Relaxed surfaces of N10Zr10O (R3m)

Miller indices refer to the conventional cell with roughly a = 3.2 Å, c = 81.6 Å. A slab's termination, or an adsorbate's site, needn't be the most stable one. Unless it was free, the lattice is the bulk crystal's, which may come from another functional.

A (0001) slab (10 N, 1 O and 10 Zr atoms), relaxed in PBEsol with the first 13 atoms held:
21
Lattice="3.2496 0 0 -1.6248 2.8142 0 0 0 40.4404" pbc="T T F"
N 0 1.876 12.338
Zr 1.625 0.938 13.713
N 0 1.876 15.094
Zr 0 0 16.389
N 1.625 0.938 17.658
Zr 0 1.876 18.983
N 0 0 20.295
Zr 1.625 0.938 21.601
N 0 1.876 22.891
Zr 0 0 24.182
N 1.625 0.938 25.528
Zr 0 1.876 26.827
N 0 0 28.071
N 0 0 7.481
Zr 0 1.876 8.234
N 1.625 0.938 9.879
Zr 0 0 11.073
Zr 1.625 0.938 29.449
N 0 0 30.86
Zr 0 1.876 32.113
O 1.625 0.938 33.072

A (0 1 -1 11) slab (40 N, 4 O and 40 Zr atoms), relaxed in PBEsol with the first 35 atoms held:
84
Lattice="3.2496 0 0 1.6248 29.0362 0 0 0 27.8293" pbc="T T F"
Zr 1.625 1.287 11.635
Zr 3.25 9.571 11.774
N 1.625 28.779 12.052
N 1.625 8.031 12.192
Zr 3.25 21.408 12.26
Zr 1.625 24.387 12.389
Zr 3.25 27.155 12.438
Zr 3.25 6.492 12.61
Zr 1.625 14.807 12.761
Zr 3.25 17.696 12.856
N 1.625 4.938 13.023
N 3.25 13.206 13.156
Zr 3.25 3.378 13.434
Zr 1.625 11.71 13.591
N 3.25 20.014 13.737
N 1.625 22.534 13.692
N 3.25 25.203 13.703
N 1.625 1.806 13.84
N 3.25 10.163 14.006
O 1.625 18.091 14.01
N 3.25 15.798 14.141
Zr 3.25 0.287 14.266
Zr 1.625 8.571 14.404
N 3.25 27.779 14.682
N 3.25 7.031 14.822
Zr 1.625 20.408 14.891
Zr 3.25 23.387 15.02
Zr 1.625 26.155 15.068
Zr 1.625 5.492 15.241
Zr 3.25 13.807 15.392
Zr 1.625 16.696 15.486
N 3.25 3.938 15.654
N 1.625 12.206 15.787
Zr 1.625 2.378 16.064
Zr 3.25 10.71 16.221
Zr 1.625 16.722 7.833
N 3.25 15.171 7.971
Zr 1.625 13.684 8.518
N 3.25 17.882 8.726
N 3.25 12.095 8.761
N 1.625 24.313 8.768
N 3.25 20.958 8.953
Zr 1.625 10.571 9.288
Zr 1.625 22.272 9.411
N 3.25 8.986 9.523
Zr 1.625 19.321 9.791
Zr 3.25 25.092 9.753
Zr 1.625 7.488 10.101
Zr 3.25 15.864 10.244
N 3.25 5.9 10.381
N 1.625 14.192 10.561
Zr 1.625 4.379 10.932
Zr 3.25 12.678 11.018
N 3.25 2.777 11.147
N 1.625 21.055 11.11
N 3.25 23.496 11.093
N 1.625 26.119 11.149
O 3.25 18.967 11.164
N 1.625 11.135 11.369
N 1.625 16.677 11.646
N 1.625 24.19 16.348
N 1.625 18.923 16.387
N 3.25 21.425 16.352
N 3.25 0.859 16.451
N 1.625 14.796 16.604
N 1.625 9.199 16.689
Zr 3.25 28.395 16.836
Zr 3.25 7.589 16.919
O 3.25 17.092 17.094
N 1.625 26.845 17.276
Zr 3.25 19.416 17.426
N 1.625 6.084 17.478
Zr 3.25 25.224 17.632
Zr 3.25 4.511 17.734
Zr 1.625 22.429 17.691
Zr 3.25 15.397 18.127
N 1.625 3.018 18.296
Zr 3.25 1.436 18.547
N 3.25 23.319 18.948
N 3.25 28.961 19.093
O 1.625 15.447 19.273
Zr 1.625 27.406 19.344
N 3.25 25.949 19.881
Zr 1.625 24.412 20.054

A (01-18) slab (40 N, 4 O and 40 Zr atoms), relaxed in PBEsol with the first 47 atoms held:
84
Lattice="3.2496 0 0 0 28.1592 0 0 0 29.7993" pbc="T T F"
Zr 1.625 24.138 11.809
Zr 0 7.046 11.95
N 0 13.854 11.886
Zr 1.625 12.306 12.431
N 1.625 5.519 12.501
Zr 1.625 20.497 12.749
Zr 0 17.612 12.925
N 1.625 28.05 12.891
N 0 10.812 12.991
Zr 0 4.046 13.067
N 0 25.392 13.13
N 1.625 22.887 13.41
N 1.625 16.055 13.468
N 1.625 2.547 13.626
Zr 1.625 9.319 13.552
O 0 20.998 13.861
Zr 0 14.606 14.04
N 0 7.81 14.108
Zr 0 0.967 14.162
N 1.625 18.728 14.207
Zr 1.625 26.365 14.372
Zr 0 23.388 14.522
N 1.625 13.104 14.598
Zr 1.625 6.296 14.662
Zr 0 11.556 15.144
N 0 4.769 15.213
Zr 0 19.747 15.462
Zr 1.625 16.862 15.637
N 0 27.3 15.604
N 1.625 10.062 15.704
Zr 1.625 3.296 15.779
N 1.625 24.642 15.842
N 0 22.137 16.123
N 0 15.305 16.18
N 0 1.797 16.338
Zr 0 8.569 16.264
O 1.625 20.248 16.574
N 1.625 7.06 16.82
Zr 1.625 13.856 16.753
Zr 1.625 0.217 16.874
N 0 17.978 16.919
Zr 0 25.615 17.084
Zr 1.625 22.637 17.234
N 0 12.354 17.311
Zr 0 5.546 17.375
N 1.625 4.019 17.926
Zr 1.625 10.806 17.856
Zr 0 19.112 7.855
N 1.625 17.588 8.109
N 1.625 20.356 8.73
Zr 0 16.133 8.789
N 1.625 14.565 9.197
Zr 0 13.095 9.865
Zr 0 21.64 9.928
N 1.625 11.547 10.239
Zr 1.625 18.421 10.306
N 0 23.524 10.569
N 0 16.807 10.785
N 1.625 26.1 10.807
Zr 0 10.082 10.953
O 1.625 21.623 11.123
N 1.625 8.517 11.327
Zr 1.625 15.354 11.386
N 0 19.427 11.57
Zr 0 26.939 11.643
Zr 1.625 19.045 18.29
N 1.625 26.556 18.325
Zr 0 2.584 18.431
N 0 9.367 18.491
N 0 23.796 18.589
Zr 1.625 7.814 18.846
N 1.625 1.103 19.015
N 1.625 21.282 18.967
N 0 6.37 19.545
O 0 18.991 19.471
Zr 0 27.695 19.523
Zr 1.625 24.945 19.837
Zr 1.625 4.827 19.937
Zr 0 22.036 19.881
N 0 3.381 20.621
Zr 1.625 1.857 21.028
N 0 25.929 21.01
N 0 0.462 21.703
Zr 1.625 27.114 22.018

A (1 0 -1 10) slab (40 N, 4 O and 40 Zr atoms), relaxed in PBEsol with the first 34 atoms held:
84
Lattice="3.2496 0 0 0 28.7163 0 0 0 28.1796" pbc="T T F"
N 0 23.88 11.914
Zr 0 0.101 12.192
Zr 1.625 25.431 12.37
N 1.625 1.883 12.569
N 1.625 7.462 12.626
N 0 10.192 12.675
N 1.625 12.991 12.7
N 0 15.751 12.739
N 1.625 18.55 12.764
N 0 21.26 12.82
Zr 0 3.389 13.041
O 0 26.475 13.002
N 1.625 4.858 13.526
Zr 0 6.464 13.964
Zr 1.625 9.3 13.976
Zr 0 12.057 14.015
Zr 1.625 14.838 14.047
Zr 0 17.584 14.09
Zr 1.625 20.39 14.113
Zr 0 23.154 14.15
N 0 28.695 14.22
N 1.625 24.8 14.574
Zr 1.625 1.021 14.852
Zr 0 26.351 15.03
N 0 2.803 15.229
N 0 8.382 15.286
N 1.625 11.112 15.335
N 0 13.91 15.36
N 1.625 16.67 15.399
N 0 19.469 15.424
N 1.625 22.179 15.48
Zr 1.625 4.309 15.701
O 1.625 27.394 15.662
N 0 5.777 16.186
N 0 19.764 7.817
N 0 26.627 8.64
Zr 1.625 18.805 8.665
Zr 0 15.867 8.999
Zr 0 21.463 8.982
N 1.625 23.084 9.143
Zr 0 24.642 9.474
Zr 1.625 27.618 9.463
N 0 0.975 9.984
N 1.625 14.872 10.055
N 0 17.663 10.093
N 1.625 20.44 10.158
N 1.625 9.336 10.332
O 1.625 25.575 10.322
Zr 1.625 2.338 10.489
N 0 3.939 10.863
Zr 0 8.416 11.236
Zr 1.625 5.448 11.437
Zr 1.625 11.067 11.385
Zr 0 14.002 11.395
Zr 0 19.477 11.446
Zr 1.625 16.73 11.457
Zr 1.625 22.304 11.539
N 1.625 27.758 11.507
Zr 1.625 7.377 16.557
Zr 0 10.212 16.634
Zr 1.625 12.947 16.684
Zr 0 15.699 16.661
Zr 1.625 24.183 16.661
Zr 1.625 18.543 16.874
Zr 0 21.243 16.851
N 1.625 0.868 17.085
N 0 25.558 17.085
Zr 0 2.207 17.356
N 1.625 20.356 17.773
Zr 1.625 27.499 17.755
N 1.625 3.716 17.917
N 1.625 9.259 17.907
N 0 11.985 17.994
N 1.625 14.775 18.035
N 0 17.521 17.991
Zr 0 5.267 18.255
O 0 27.785 18.834
N 1.625 6.661 18.863
Zr 0 8.248 19.101
Zr 0 13.893 19.294
Zr 1.625 16.502 19.332
Zr 1.625 10.913 19.4
N 0 9.943 20.253
N 0 15.69 20.304

A (01-15) slab (40 N, 4 O and 40 Zr atoms), relaxed in PBEsol with the first 31 atoms held:
84
Lattice="3.2496 0 0 1.6248 27.5431 0 0 0 26.0538" pbc="T T F"
Zr 3.25 3.864 10.962
Zr 1.625 1.137 11.443
O 1.625 23.289 11.463
N 3.25 7.751 11.634
N 1.625 13.067 11.601
N 3.25 18.331 11.559
Zr 1.625 25.732 11.886
N 3.25 21.063 12.031
Zr 1.625 6.341 12.342
Zr 3.25 11.636 12.306
Zr 1.625 16.946 12.271
N 3.25 2.189 12.577
N 3.25 4.905 13.046
N 1.625 10.189 13.008
N 3.25 15.506 12.974
N 3.25 27.11 13.076
Zr 1.625 22.201 13.179
Zr 3.25 19.348 13.638
N 1.625 24.645 13.602
Zr 1.625 3.384 13.736
Zr 3.25 8.737 13.709
Zr 1.625 14.019 13.669
Zr 3.25 0.658 14.216
O 3.25 22.81 14.237
N 1.625 17.852 14.332
N 1.625 7.272 14.407
N 3.25 12.588 14.374
Zr 3.25 25.253 14.659
N 1.625 20.584 14.804
Zr 3.25 16.466 15.044
Zr 1.625 11.157 15.079
O 3.25 21.873 6.764
Zr 1.625 22.996 7.547
N 3.25 5.502 7.844
N 1.625 0.344 7.884
N 1.625 24.918 8.067
Zr 1.625 4.428 8.347
Zr 3.25 20.373 8.285
Zr 3.25 9.643 8.367
Zr 1.625 14.929 8.35
Zr 3.25 1.309 8.666
N 3.25 13.576 8.808
N 1.625 18.914 8.78
Zr 3.25 26.029 8.837
N 1.625 8.295 8.891
N 1.625 21.647 9.275
Zr 3.25 6.835 9.508
Zr 3.25 17.545 9.509
Zr 1.625 12.192 9.576
N 1.625 2.67 9.815
N 3.25 10.662 10.24
N 1.625 16.002 10.193
N 1.625 5.387 10.311
Zr 3.25 22.88 10.362
N 1.625 27.536 10.353
N 3.25 25.069 10.692
Zr 3.25 14.54 10.934
Zr 1.625 19.892 10.916
Zr 1.625 9.244 10.982
Zr 3.25 5.825 15.074
N 1.625 1.693 15.368
N 1.625 4.402 15.819
N 3.25 9.707 15.822
N 1.625 14.99 15.773
N 1.625 26.532 15.864
Zr 3.25 21.864 16.225
N 3.25 24.174 16.405
Zr 3.25 2.82 16.455
Zr 1.625 19.007 16.456
Zr 1.625 8.212 16.554
Zr 3.25 13.528 16.586
N 3.25 17.321 17.01
Zr 1.625 0.199 17.095
N 1.625 12.101 17.077
N 3.25 20.043 17.148
N 3.25 6.733 17.168
O 1.625 22.489 17.367
Zr 1.625 24.664 17.395
Zr 1.625 5.426 17.685
Zr 1.625 15.926 17.726
N 3.25 1.284 17.779
Zr 3.25 10.56 17.791
N 3.25 14.735 18.232
N 1.625 9.422 18.278

A (01-15) slab (40 N, 4 O and 40 Zr atoms), relaxed in PBEsol with the first 32 atoms held:
84
Lattice="3.2496 0 0 1.6248 27.5431 0 0 0 26.1644" pbc="T T F"
Zr 1.625 4.343 11.034
Zr 3.25 9.695 11.007
Zr 3.25 1.617 11.515
O 3.25 23.768 11.535
N 1.625 18.811 11.631
N 1.625 8.23 11.706
N 3.25 13.546 11.673
Zr 3.25 26.211 11.958
N 1.625 21.543 12.103
Zr 3.25 17.425 12.343
Zr 3.25 6.82 12.414
Zr 1.625 12.115 12.377
N 1.625 2.668 12.649
N 1.625 15.985 13.046
N 3.25 0.046 13.148
N 1.625 5.384 13.118
N 3.25 10.669 13.079
Zr 3.25 22.681 13.251
Zr 3.25 14.499 13.741
Zr 1.625 19.827 13.71
N 3.25 25.124 13.674
Zr 3.25 3.864 13.807
Zr 1.625 9.216 13.78
Zr 1.625 1.137 14.288
O 1.625 23.289 14.309
N 1.625 13.067 14.446
N 3.25 18.331 14.404
N 3.25 7.751 14.479
Zr 1.625 25.732 14.731
N 3.25 21.063 14.876
Zr 1.625 16.946 15.116
Zr 3.25 11.636 15.151
O 1.625 22.349 6.84
Zr 3.25 23.487 7.624
N 1.625 16.695 7.819
N 3.25 0.837 7.944
N 3.25 25.407 8.145
Zr 3.25 15.548 8.316
Zr 1.625 10.088 8.445
Zr 1.625 20.862 8.363
Zr 3.25 4.765 8.508
Zr 1.625 1.798 8.721
N 3.25 8.709 8.902
N 3.25 19.426 8.877
Zr 1.625 26.518 8.916
N 1.625 13.988 8.961
N 3.25 22.139 9.347
Zr 1.625 17.97 9.464
Zr 3.25 12.656 9.625
Zr 1.625 7.343 9.679
N 3.25 3.148 9.895
N 1.625 11.147 10.313
N 3.25 16.457 10.257
N 1.625 0.477 10.417
N 3.25 5.851 10.364
Zr 1.625 23.349 10.439
N 1.625 25.552 10.765
Zr 1.625 14.978 11.027
Zr 3.25 20.368 11.001
Zr 1.625 6.315 15.113
N 3.25 2.147 15.457
N 3.25 15.484 15.812
N 3.25 4.924 15.881
N 1.625 10.158 15.885
N 3.25 26.971 15.917
Zr 1.625 22.327 16.28
Zr 1.625 13.964 16.493
Zr 3.25 19.482 16.512
N 1.625 24.621 16.467
Zr 1.625 3.324 16.65
Zr 3.25 8.723 16.667
Zr 3.25 0.63 17.146
N 1.625 7.298 17.126
N 3.25 12.638 17.199
N 1.625 17.714 17.218
N 1.625 20.493 17.211
O 3.25 22.934 17.439
Zr 3.25 25.097 17.46
Zr 3.25 16.494 17.692
N 1.625 1.662 17.825
Zr 1.625 11.099 17.838
Zr 3.25 5.763 17.851
N 1.625 4.634 18.283
N 3.25 9.936 18.341
